Relaxed surfaces of Ag2InAlTe4 (P2221)

Miller indices refer to the conventional cell with roughly a = 12.5 Å, b = 6.5 Å, c = 6.5 Å. A slab's termination, or an adsorbate's site, needn't be the most stable one. Unless it was free, the lattice is the bulk crystal's, which may come from another functional.

A (110) slab (8 Ag, 4 Al, 4 In and 16 Te atoms), relaxed in r2SCAN:
32
Lattice="6.4392 0 0 0 14.0412 0 0 0 27.23" pbc="T T F"
Te 1.067 0.305 7.755
Ag 3.191 1.675 8.494
Ag 2.801 12.82 9.242
Te 1.635 10.249 9.333
Te 5.047 3.324 9.425
Al 0.103 1.2 9.979
Te 1.776 5.755 10.366
In 2.884 8.238 10.744
Te 4.932 13.3 10.897
Al 3.342 3.842 11.374
In 0.061 11.089 11.501
Te 1.699 1.86 12.025
Te 5.017 8.819 12.393
Ag 0.284 6.528 12.577
Ag 3.216 13.785 13.069
Te 4.835 4.584 13.428
Te 1.616 11.626 13.802
Ag 6.436 2.425 14.161
Ag 3.503 9.682 14.653
Te 1.798 7.392 14.837
Te 4.918 0.309 15.205
In 3.28 5.122 15.729
Al 0.123 12.368 15.856
Te 1.712 2.91 16.334
In 6.104 7.972 16.486
Te 4.996 10.456 16.864
Al 3.323 0.969 17.251
Te 1.828 12.886 17.805
Te 4.855 5.962 17.897
Ag 6.021 3.391 17.988
Ag 6.411 0.494 18.736
Te 4.287 1.864 19.475

A (101) slab (8 Ag, 4 Al, 4 In and 16 Te atoms), relaxed in r2SCAN with the first 12 atoms held:
32
Lattice="6.4556 0 0 0 14.0337 0 0 0 25.1705" pbc="T T F"
Te 1.594 3.693 10.81
Te 4.979 10.71 10.81
In 3.228 5.87 11.498
Al 0 12.776 11.555
Te 1.547 8.04 12.115
Te 4.909 0.764 12.249
Ag 3.228 10.13 12.921
Ag 0 2.974 12.994
Te 4.861 5.17 13.671
Te 1.476 12.187 13.671
Ag 0 7.367 14.348
Ag 3.228 0.211 14.42
Te 4.276 2.315 7.551
Te 1.012 9.336 7.69
Ag 6.268 0.807 8.348
Ag 3.12 7.928 8.346
Ag 6.056 3.779 8.961
Ag 2.844 10.776 9.102
Te 5.056 6.496 9.417
Te 1.622 13.333 9.545
In 3.307 1.55 10.042
Al 0.059 8.659 10.001
Te 1.658 2.382 15.143
Te 4.971 9.625 15.052
Al 6.424 11.761 15.812
In 3.221 4.668 15.91
Al 5.993 1.953 16.519
In 2.705 9.123 16.536
Te 1.452 6.684 16.711
Te 4.846 13.69 16.664
Te 1.482 11.179 17.817
Te 4.968 3.811 17.898

A (011) slab (12 Ag, 6 Al, 6 In and 24 Te atoms), relaxed in r2SCAN with the first 16 atoms held:
48
Lattice="9.118 0 0 0 12.4692 0 0 0 25.9885" pbc="T T F"
Te 4.555 0 11.842
Te 4.639 6.235 11.759
Te 9.087 0 11.87
In 2.262 1.619 11.856
Ag 6.821 1.641 11.856
Ag 2.262 7.718 11.856
Al 6.821 7.729 11.856
Te 9.003 6.235 11.953
Te 6.817 9.206 14.042
Te 2.162 3.263 14.137
Te 6.909 3.263 14.135
Al 9.095 4.741 14.136
Ag 4.536 4.751 14.136
Ag 9.095 10.828 14.136
In 4.536 10.85 14.136
Te 2.255 9.206 14.23
Te 0.156 6.271 6.791
Te 4.545 12.359 6.81
Te 9.094 12.381 7.281
Te 4.446 6.094 7.41
In 6.662 1.11 7.939
Ag 2.415 1.109 7.969
Al 2.149 7.195 8.02
Ag 7.027 7.186 8.025
Ag 0.105 5.166 9.32
Ag 4.576 11.221 9.312
Te 2.387 9.288 9.531
Te 2.345 3.312 9.621
Te 6.882 3.333 9.588
Al 4.606 4.685 9.603
In 0.016 10.805 9.587
Te 6.758 9.299 9.752
Te 0.029 6.292 16.257
Te 0.144 0.095 16.38
Te 4.478 0.092 16.362
In 6.87 1.575 16.406
Al 2.288 7.671 16.387
Te 4.545 6.283 16.477
Ag 2.329 2.063 16.694
Ag 6.863 8.086 16.652
Ag 0.15 4.191 18.034
Al 4.39 4.208 18.033
Ag 4.675 10.347 17.969
In 8.951 10.333 17.994
Te 2.249 9.059 18.588
Te 6.691 3.172 18.703
Te 2.403 3.192 19.201
Te 6.815 9.204 19.173

A (001) slab (8 Ag, 4 Al, 4 In and 16 Te atoms), relaxed in r2SCAN with the first 20 atoms held:
32
Lattice="6.4556 0 0 0 12.4692 0 0 0 30.4979" pbc="T T F"
Te 4.861 0 12.029
Te 1.547 3.263 11.964
Te 4.979 6.235 12.029
Te 1.547 9.206 12.095
Ag 0 1.641 13.639
Ag 3.228 4.751 13.639
Al 0 7.729 13.639
In 3.228 10.85 13.639
Te 1.594 0 15.249
Te 1.476 6.235 15.249
Te 4.909 9.206 15.183
Te 4.909 3.263 15.315
In 3.228 1.619 16.859
Al 0 4.741 16.859
Ag 3.228 7.718 16.859
Ag 0 10.828 16.859
Te 1.547 3.263 18.403
Te 4.861 0 18.469
Te 4.979 6.235 18.469
Te 1.547 9.206 18.534
Te 1.989 12.102 8.518
Ag 6.42 1.289 8.745
Te 4.675 3.286 8.88
In 3.043 1.396 10.348
Ag 0.445 11.307 10.628
Al 5.923 4.196 10.908
In 3.753 10.316 19.633
Ag 2.822 5.259 19.812
Al 0.158 7.537 20.147
Te 5.227 9.234 21.675
Ag 3.321 7.4 21.787
Te 1.156 5.923 21.884
